Relaxed surfaces of Ca3Cu11 (Immm)

Miller indices refer to the conventional cell with roughly a = 4.1 Å, b = 8.9 Å, c = 12.1 Å. A slab's termination, or an adsorbate's site, needn't be the most stable one. Unless it was free, the lattice is the bulk crystal's, which may come from another functional.

A (123) slab (15 Ca and 55 Cu atoms), relaxed in r2SCAN+rVV10:
70
Lattice="7.8618 0 0 -3.2908 11.8186 0 0 0 26.937" pbc="T T F"
Cu -0.715 4.882 8.288
Cu -0.528 7.245 8.28
Ca 6.275 2.083 8.355
Cu 3.507 8.781 8.448
Ca -1.812 10.183 8.442
Cu 1.492 1.3 8.643
Ca 2.225 6.145 8.682
Cu 1.131 9.012 8.676
Cu 3.783 0.488 8.818
Cu 2.563 10.955 8.934
Cu 3.332 2.868 8.956
Cu 4.847 4.805 9.19
Cu 5.164 7.285 9.342
Cu 0.834 3.414 9.55
Cu 7.784 0.145 10.183
Cu -0.53 8.454 10.291
Cu 0.528 10.576 10.463
Cu 5.415 0.624 10.832
Cu 2.723 4.281 10.771
Ca -0.722 5.491 10.928
Cu 4.924 3.234 11.01
Cu 7.171 2.317 11.203
Ca 3.105 9.402 11.238
Ca 2.423 1.34 11.303
Cu 4.244 6.008 11.27
Cu -1.695 10.343 11.62
Cu 5.527 7.974 11.691
Cu 1.919 6.041 12.221
Cu 0.997 3.635 12.361
Cu 0.876 11.347 12.727
Cu 4.994 1.773 12.953
Cu 6.528 3.58 13.206
Cu 3.638 7.372 13.184
Ca 0.18 8.499 13.207
Ca 7.478 0.49 13.469
Cu 5.833 6.399 13.469
Ca 3.624 4.299 13.73
Cu 5.138 9.218 13.731
Cu 0.166 5.426 13.753
Cu -1.189 11.025 13.984
Cu 2.928 1.451 14.21
Cu 2.807 9.164 14.576
Cu 1.885 6.757 14.716
Cu 6.139 4.824 15.246
Cu 5.499 2.455 15.317
Ca 1.381 11.458 15.634
Ca 0.699 3.396 15.699
Cu -0.44 6.79 15.667
Cu 4.495 10.482 15.734
Cu -1.12 9.564 15.927
Ca 4.526 7.307 16.009
Cu 1.68 0.356 16.105
Cu 1.082 8.518 16.166
Cu 3.276 2.222 16.474
Cu 4.334 4.344 16.646
Cu 7.173 0.834 16.754
Cu 2.97 9.385 17.387
Cu -1.36 5.513 17.595
Cu -1.043 7.994 17.747
Cu 1.241 1.843 18.003
Cu 0.472 9.93 17.981
Cu 3.312 0.492 18.119
Cu 2.674 3.786 18.261
Ca 1.579 6.653 18.255
Cu 2.313 11.499 18.294
Ca 5.616 2.615 18.495
Cu 0.298 4.017 18.489
Cu 4.519 7.916 18.649
Ca -2.471 10.715 18.582
Cu 4.332 5.553 18.657

A (130) slab (15 Ca and 55 Cu atoms), relaxed in r2SCAN+rVV10 with the first 23 atoms held:
70
Lattice="9.7329 0 0 2.2272 9.4747 0 0 0 26.9343" pbc="T T F"
Cu 8.783 3.987 11.023
Cu 5.891 7.637 11.023
Cu 6.485 3.475 11.584
Cu 4.867 5.518 11.584
Cu 11.952 9.469 12.084
Cu 2.175 1.723 12.403
Cu 4.357 3.452 12.722
Cu 11.443 7.402 13.223
Cu 9.824 9.445 13.223
Cu 6.246 1.978 13.47
Cu 3.355 5.628 13.47
Ca 9.184 2.555 13.627
Ca 6.886 5.455 13.627
Ca 4.589 8.355 13.627
Cu 10.418 5.283 13.783
Cu 7.527 8.933 13.783
Cu 3.948 1.465 14.031
Cu 2.33 3.508 14.031
Cu 9.415 7.459 14.531
Cu 11.598 9.188 14.85
Cu 1.82 1.442 15.169
Cu 8.906 5.393 15.669
Cu 7.288 7.436 15.669
Cu 7.588 6.011 7.406
Cu 9.561 7.574 8.163
Cu 4.57 1.98 8.399
Cu 2.974 3.996 8.399
Cu 6.208 0.199 8.675
Ca 7.304 3.1 8.653
Cu 1.614 5.998 8.675
Ca 4.689 6.401 8.653
Cu 10.401 3.565 8.966
Cu 5.851 9.309 8.966
Ca 11.72 9.284 9.024
Cu 9.036 5.492 9.161
Cu 7.414 7.54 9.161
Cu 2.514 1.992 9.617
Cu 4.632 3.669 10.065
Cu 6.981 5.53 10.435
Cu 10.142 1.985 10.754
Cu 4.253 9.419 10.754
Ca 4.926 0.89 11.189
Ca 1.993 4.592 11.189
Cu 7.842 1.476 11.289
Cu 3.232 7.297 11.289
Ca 9.345 7.403 11.313
Cu 10.543 3.617 15.949
Cu 5.934 9.435 15.949
Ca 4.473 3.543 15.988
Ca 6.632 0.534 16.069
Ca 2.038 6.334 16.069
Cu 7.911 3.283 16.311
Cu 5.007 6.95 16.311
Cu 9.52 1.495 16.491
Cu 3.634 8.926 16.491
Cu 6.847 5.424 16.896
Cu 9.119 7.224 17.224
Cu 11.277 8.933 17.641
Ca 2.01 1.593 18.226
Cu 6.374 3.471 18.204
Cu 4.838 5.41 18.204
Cu 7.924 1.64 18.292
Cu 3.41 7.338 18.292
Cu 5.406 1.277 18.602
Ca 9.185 4.504 18.573
Cu 2.48 4.97 18.602
Ca 6.487 7.91 18.573
Cu 10.823 6.944 18.865
Cu 9.236 8.947 18.865
Cu 4.136 3.277 18.97

A (010) slab (9 Ca and 33 Cu atoms), relaxed in r2SCAN+rVV10 with the first 14 atoms held:
42
Lattice="4.0572 0 0 0 12.0874 0 0 0 27.0923" pbc="T T F"
Cu 2.029 2.328 12.111
Cu 2.029 9.759 12.111
Cu 0 6.044 12.314
Cu 2.029 4.741 12.421
Cu 2.029 7.347 12.421
Cu 0 1.303 12.942
Cu 0 10.784 12.942
Cu 2.029 0 13.048
Cu 0 3.716 13.252
Cu 0 8.372 13.252
Cu 0 0 14.982
Ca 2.029 2.344 14.982
Ca 2.029 6.044 14.982
Ca 2.029 9.744 14.982
Cu 0 3.672 7.612
Cu 0 8.415 7.612
Cu 0 1.241 7.878
Cu 0 10.847 7.878
Cu 2.029 0 8.124
Cu 2.029 2.427 8.24
Cu 2.029 9.66 8.24
Cu 2.029 4.808 8.272
Cu 2.029 7.279 8.272
Cu 0 6.044 8.609
Ca 0 3.645 10.347
Ca 0 8.442 10.347
Ca 0 0 10.432
Cu 2.029 6.044 10.373
Cu 0 3.731 16.666
Cu 0 8.356 16.666
Cu 2.029 0 16.911
Cu 0 1.345 16.971
Cu 0 10.742 16.971
Cu 2.029 4.667 17.514
Cu 2.029 7.42 17.514
Cu 0 6.044 17.578
Cu 2.029 2.28 17.958
Cu 2.029 9.807 17.958
Ca 0 0 19.36
Cu 2.029 6.044 19.417
Ca 0 3.853 19.603
Ca 0 8.235 19.603

A (011) slab (6 Ca and 22 Cu atoms), relaxed in r2SCAN+rVV10 with the first 9 atoms held:
28
Lattice="4.0572 0 0 2.0286 7.5956 0 0 0 28.4485" pbc="T T F"
Cu 4.057 4.559 12.038
Cu 2.029 3.24 12.079
Ca 4.057 1.1 12.624
Cu 2.029 5.66 12.743
Cu 4.057 6.632 13.617
Cu 2.029 1.144 14.831
Ca 4.057 4.044 14.865
Cu 2.029 6.945 14.899
Cu 4.057 1.457 16.113
Cu 2.029 6.38 7.553
Ca 2.029 2.327 7.73
Cu 4.057 4.817 7.81
Cu 4.057 7.066 8.712
Cu 4.057 0.496 9.466
Ca 2.029 5.071 9.918
Cu 4.057 2.884 10.202
Cu 2.029 1.506 10.379
Cu 4.057 6.855 11.198
Ca 4.057 6.949 17.026
Cu 2.029 2.32 17.131
Cu 4.057 3.482 17.712
Cu 2.029 4.791 17.728
Cu 4.057 1.234 18.551
Cu 4.057 5.306 19.236
Cu 2.029 6.537 19.457
Cu 2.029 0.229 19.8
Ca 2.029 3.176 20.115
Cu 4.057 0.946 20.892

A (132) slab (15 Ca and 55 Cu atoms), relaxed in r2SCAN+rVV10 with the first 27 atoms held:
70
Lattice="7.8618 0 0 -0.6635 12.6544 0 0 0 26.2449" pbc="T T F"
Cu 6.022 9.774 11.027
Ca 3.971 1.281 11.166
Cu 1.453 3.02 11.182
Cu 3.684 8.881 11.208
Cu 1.232 5.426 11.317
Cu 4.224 11.119 11.931
Ca 5.768 6.394 12.046
Cu 7.312 1.67 12.16
Cu 2.443 7.363 12.774
Cu -0.01 3.908 12.884
Cu 2.221 9.769 12.909
Ca -0.296 11.508 12.925
Cu 5.514 3.014 13.064
Cu 1.645 1.666 13.18
Cu 5.639 0.317 13.295
Ca 2.924 4.478 13.434
Cu 0.406 6.217 13.45
Cu 2.637 12.078 13.475
Cu 0.185 8.623 13.585
Cu 3.841 1.661 14.199
Ca 4.721 9.591 14.314
Cu 6.265 4.867 14.428
Cu 1.396 10.56 15.042
Cu 1.837 0.312 15.177
Ca 7.182 2.05 15.193
Cu 6.805 7.105 15.152
Cu 4.467 6.211 15.332
Cu 0.847 7.834 7.816
Ca 7.717 0.642 8.015
Ca 1.888 5.134 8.32
Cu 4.363 3.325 8.431
Cu 4.608 0.987 8.472
Cu 1.489 10.035 8.549
Cu 6.96 9.173 8.677
Cu 2.971 8.068 8.805
Ca 4.362 10.705 8.816
Cu 1.866 12.425 8.905
Cu 2.322 2.193 9.046
Cu 7.089 6.52 8.992
Cu 4.849 5.598 9.07
Cu 5.217 7.891 9.633
Cu -0.197 11.156 9.813
Ca 6.707 3.549 10.075
Cu 3.477 4.16 10.498
Cu 3.276 6.554 10.641
Cu 1.09 0.685 10.68
Ca 0.739 8.261 10.724
Cu 5.876 12.487 10.761
Cu 2.031 11.087 10.882
Cu 4.599 3.514 15.526
Cu 0.602 4.884 15.492
Ca 1.88 7.702 15.614
Cu 2.244 2.63 15.724
Cu 7.206 9.42 15.721
Cu 7.013 11.815 15.81
Ca 4.326 0.072 16.53
Cu 2.845 4.802 16.563
Cu 5.257 8.106 16.72
Cu 5.54 10.434 17.183
Cu 0.984 1.111 17.28
Cu 3.339 9.489 17.329
Cu 0.843 3.551 17.466
Cu -0.374 7.851 17.527
Ca 6.046 5.167 17.56
Cu 3.505 6.841 17.64
Cu 1.108 5.944 17.762
Cu 6.754 2.277 17.947
Cu 6.18 12.604 17.893
Ca 0.642 10.763 18.046
Cu 1.747 8.135 18.517

A (110) slab (18 Ca and 66 Cu atoms), relaxed in r2SCAN+rVV10 with the first 34 atoms held:
84
Lattice="10.0561 0 0 0 12.0874 0 0 0 26.1571" pbc="T T F"
Ca 8.419 0 11.222
Ca 3.391 2.344 11.222
Ca 8.419 3.7 11.222
Ca 3.391 6.044 11.222
Ca 8.419 8.387 11.222
Ca 3.391 9.744 11.222
Cu 5.16 0 12.002
Cu 0.132 6.044 12.002
Cu 0.706 1.303 12.255
Cu 5.734 4.741 12.255
Cu 5.734 7.347 12.255
Cu 0.706 10.784 12.255
Cu 6.018 2.328 12.381
Cu 0.99 3.716 12.381
Cu 0.99 8.372 12.381
Cu 6.018 9.759 12.381
Cu 2.573 0 13.079
Cu 7.601 6.044 13.079
Cu 9.184 2.328 13.776
Cu 4.155 3.716 13.776
Cu 4.155 8.372 13.776
Cu 9.184 9.759 13.776
Cu 4.439 1.303 13.902
Cu 9.467 4.741 13.902
Cu 9.467 7.347 13.902
Cu 4.439 10.784 13.902
Cu 10.041 0 14.155
Cu 5.013 6.044 14.155
Ca 6.782 0 14.935
Ca 1.754 2.344 14.935
Ca 6.782 3.7 14.935
Ca 1.754 6.044 14.935
Ca 6.782 8.387 14.935
Ca 1.754 9.744 14.935
Ca 5.327 2.368 7.602
Ca 5.327 9.719 7.602
Ca 10.011 0 7.997
Cu 7.056 0 8.483
Cu 7.382 4.709 8.607
Cu 7.382 7.378 8.607
Cu 2.526 1.731 8.676
Cu 2.526 10.356 8.676
Cu 5.077 6.044 8.83
Cu 8.065 2.226 8.882
Cu 8.065 9.862 8.882
Cu 3.311 4.141 8.965
Cu 3.311 7.947 8.965
Cu 4.151 0 9.329
Cu 9.187 6.044 9.617
Cu 0.521 2.24 9.962
Cu 5.597 3.874 9.999
Cu 5.597 8.214 9.999
Cu 0.521 9.847 9.962
Cu 1.105 4.677 10.081
Cu 1.105 7.41 10.081
Cu 6.065 1.378 10.168
Cu 6.065 10.71 10.168
Cu 1.701 0 10.331
Cu 6.827 6.044 10.545
Cu 3.347 0 15.612
Cu 8.473 6.044 15.826
Cu 4.108 4.666 15.989
Cu 4.108 7.421 15.989
Cu 9.068 1.367 16.076
Cu 9.068 10.721 16.076
Cu 4.577 2.17 16.158
Cu 9.652 3.804 16.195
Cu 9.652 8.284 16.195
Cu 4.577 9.918 16.158
Cu 0.987 0 16.54
Cu 6.022 6.044 16.828
Cu 6.862 1.903 17.192
Cu 6.862 10.185 17.192
Cu 5.096 0 17.327
Cu 2.108 3.818 17.275
Cu 2.108 8.27 17.275
Cu 2.791 1.335 17.55
Cu 7.648 4.312 17.481
Cu 7.648 7.775 17.481
Cu 2.791 10.753 17.55
Cu 3.117 6.044 17.674
Ca 0.163 6.044 18.16
Ca 4.846 3.676 18.555
Ca 4.846 8.412 18.555

A (031) slab (12 Ca and 44 Cu atoms), relaxed in r2SCAN+rVV10 with the first 22 atoms held:
56
Lattice="4.0572 0 0 2.0286 18.7057 0 0 0 26.7412" pbc="T T F"
Cu 4.057 2.895 11.207
Cu 2.029 6.619 11.294
Ca 4.057 15.302 11.393
Cu 2.029 9.034 11.587
Cu 2.029 17.574 11.969
Cu 4.057 7.409 12.352
Ca 2.029 1.14 12.546
Cu 4.057 9.823 12.644
Cu 2.029 13.547 12.732
Cu 2.029 11.06 13.068
Cu 4.057 12.349 13.285
Ca 2.029 4.727 13.456
Cu 2.029 15.809 13.626
Cu 4.057 17.099 13.844
Cu 4.057 14.611 14.179
Cu 2.029 18.335 14.267
Ca 2.029 8.313 14.366
Cu 4.057 2.044 14.56
Cu 4.057 10.585 14.942
Ca 2.029 12.856 15.519
Cu 2.029 2.834 15.617
Cu 4.057 6.558 15.705
Ca 2.027 18.514 7.699
Cu 4.058 10.91 8.088
Cu 2.029 12.218 8.274
Cu 4.057 13.482 8.286
Ca 4.059 3.685 8.382
Cu 4.057 15.953 8.631
Cu 2.029 14.552 8.924
Cu 2.032 5.754 9.1
Cu 2.03 10.07 9.27
Ca 4.06 7.985 9.373
Cu 2.03 1.793 9.639
Cu 2.029 16.763 9.734
Cu 4.058 18.029 10.051
Cu 4.057 0.644 10.338
Cu 2.027 4.006 10.646
Ca 4.058 11.814 10.622
Cu 4.057 5.358 10.897
Cu 2.029 0.368 15.488
Cu 4.057 4.073 16.033
Cu 2.029 5.392 16.224
Ca 2.026 16.388 16.303
Cu 4.056 8.828 16.697
Cu 2.028 10.132 16.695
Cu 2.027 7.604 17.047
Cu 4.056 11.249 17.29
Ca 4.055 1.465 17.577
Cu 2.026 3.717 17.832
Cu 4.054 18.074 17.76
Cu 4.057 13.563 17.907
Cu 2.027 12.218 18.185
Ca 4.056 5.859 18.475
Cu 2.028 14.642 18.563
Cu 4.056 15.884 18.635
Cu 2.027 17.19 18.879

A (103) slab (12 Ca and 44 Cu atoms), relaxed in r2SCAN+rVV10:
56
Lattice="9.2013 0 0 -4.6007 8.5769 0 0 0 26.4556" pbc="T T F"
Cu 1.999 4.228 7.629
Cu 2.509 6.544 8.07
Cu -2.532 6.616 8.087
Ca 0.01 0.351 8.515
Ca 4.583 2.687 8.996
Cu -1.22 8.49 8.984
Cu 1.228 8.469 8.965
Cu 4.607 6.031 9.142
Cu 1.296 2.841 9.419
Ca 0.01 5.747 9.372
Cu -1.262 2.888 9.47
Cu 2.694 4.782 9.82
Cu 6.536 4.806 9.776
Cu -2.728 7.163 10.368
Cu 2.744 7.168 10.357
Cu 2.021 0.973 10.794
Cu 7.155 0.977 10.754
Cu 2.863 3.121 11.544
Cu 6.357 3.154 11.505
Cu 4.593 8.403 11.488
Ca 4.593 0.177 11.794
Ca 0.01 2.94 11.954
Cu -1.768 5.493 11.99
Cu 1.762 5.489 11.985
Ca 4.592 5.45 12.142
Cu -2.536 7.722 12.686
Cu 2.516 7.723 12.678
Cu 6.913 1.501 13.201
Cu 2.289 1.497 13.254
Cu -2.065 3.853 13.77
Cu 2.084 3.852 13.778
Ca 0.009 6.125 14.313
Ca -0.01 0.058 14.501
Cu -2.833 6.082 14.466
Cu 2.839 6.086 14.47
Ca 4.608 2.821 14.662
Cu 1.737 8.454 14.912
Cu 0.008 3.172 14.968
Cu -1.756 8.421 14.95
Cu 2.046 2.021 15.701
Cu 7.181 2.025 15.662
Cu -1.873 4.412 16.087
Cu 1.857 4.407 16.098
Cu 1.907 6.793 16.636
Cu -1.935 6.768 16.68
Cu 1.262 0.11 16.986
Cu 7.906 0.157 17.037
Ca 4.591 5.827 17.083
Cu -0.006 5.544 17.313
Ca 4.618 0.311 17.459
Cu 3.373 3.106 17.49
Cu 5.82 3.085 17.471
Ca -0.01 2.647 17.941
Cu -2.068 4.959 18.369
Cu 2.092 5.031 18.385
Cu 2.602 7.347 18.827

A (103) slab (18 Ca and 66 Cu atoms), relaxed in r2SCAN+rVV10:
84
Lattice="9.2013 0 0 -4.6007 8.5769 0 0 0 32.1734" pbc="T T F"
Cu 2.013 4.256 7.629
Cu -2.527 6.633 8.079
Cu 2.508 6.573 8.071
Ca 0.012 0.35 8.52
Ca 4.573 2.681 8.979
Cu -1.208 8.48 8.986
Cu 1.233 8.472 8.977
Cu 4.607 6.013 9.093
Cu 1.289 2.871 9.426
Ca 0.014 5.755 9.389
Cu -1.248 2.904 9.482
Cu 2.704 4.801 9.812
Cu 6.529 4.812 9.763
Cu -2.753 7.172 10.36
Cu 2.78 7.182 10.365
Cu 7.172 0.978 10.741
Cu 2.033 0.978 10.759
Cu 2.851 3.133 11.517
Cu 6.375 3.146 11.472
Cu 4.606 8.451 11.557
Ca 4.606 0.187 11.805
Ca 0.017 2.924 11.991
Cu -1.755 5.502 11.967
Cu 1.768 5.501 11.973
Ca 4.603 5.441 12.126
Cu -2.549 7.708 12.688
Cu 2.561 7.713 12.7
Cu 2.301 1.478 13.193
Cu 6.918 1.48 13.175
Cu 7.108 3.852 13.727
Cu 2.11 3.856 13.754
Ca 0.009 6.133 14.287
Cu -2.877 6.059 14.461
Cu 2.891 6.064 14.472
Ca -4.591 8.561 14.738
Ca 4.61 2.892 14.822
Cu -1.759 8.412 14.919
Cu 1.768 8.42 14.924
Cu 0.005 3.293 14.982
Cu 1.991 2.035 15.532
Cu 7.225 2.032 15.524
Cu -1.984 4.375 16.076
Cu 1.984 4.38 16.098
Cu -1.991 6.721 16.642
Cu 1.976 6.724 16.649
Cu 7.433 0.336 17.25
Cu -0.005 5.463 17.192
Cu 1.759 0.344 17.255
Ca 4.591 0.194 17.435
Ca 4.592 5.864 17.351
Cu 2.877 2.697 17.712
Cu 6.31 2.691 17.701
Ca -0.009 2.623 17.887
Cu -2.11 4.9 18.42
Cu 2.093 4.904 18.447
Cu -2.301 7.278 18.981
Cu 2.283 7.276 18.998
Cu 2.549 1.047 19.485
Cu 6.64 1.043 19.473
Ca 4.598 3.315 20.047
Cu 1.755 3.254 20.206
Cu 7.433 3.254 20.201
Ca -0.017 5.832 20.182
Ca 4.595 8.569 20.369
Cu 4.595 0.305 20.616
Cu -2.851 5.622 20.657
Cu 2.826 5.61 20.701
Cu -2.033 7.778 21.414
Cu 2.03 7.778 21.432
Cu 2.753 1.584 21.813
Cu 6.421 1.574 21.809
Cu 2.672 3.944 22.411
Cu 6.497 3.955 22.361
Cu -1.289 5.885 22.748
Cu 1.248 5.851 22.691
Ca -0.014 3 22.784
Cu 4.594 2.742 23.08
Cu 1.208 0.276 23.187
Cu 7.968 0.284 23.196
Ca 4.628 6.074 23.195
Ca -0.012 8.405 23.653
Cu 2.527 2.123 24.095
Cu 6.694 2.182 24.103
Cu -2.013 4.5 24.544
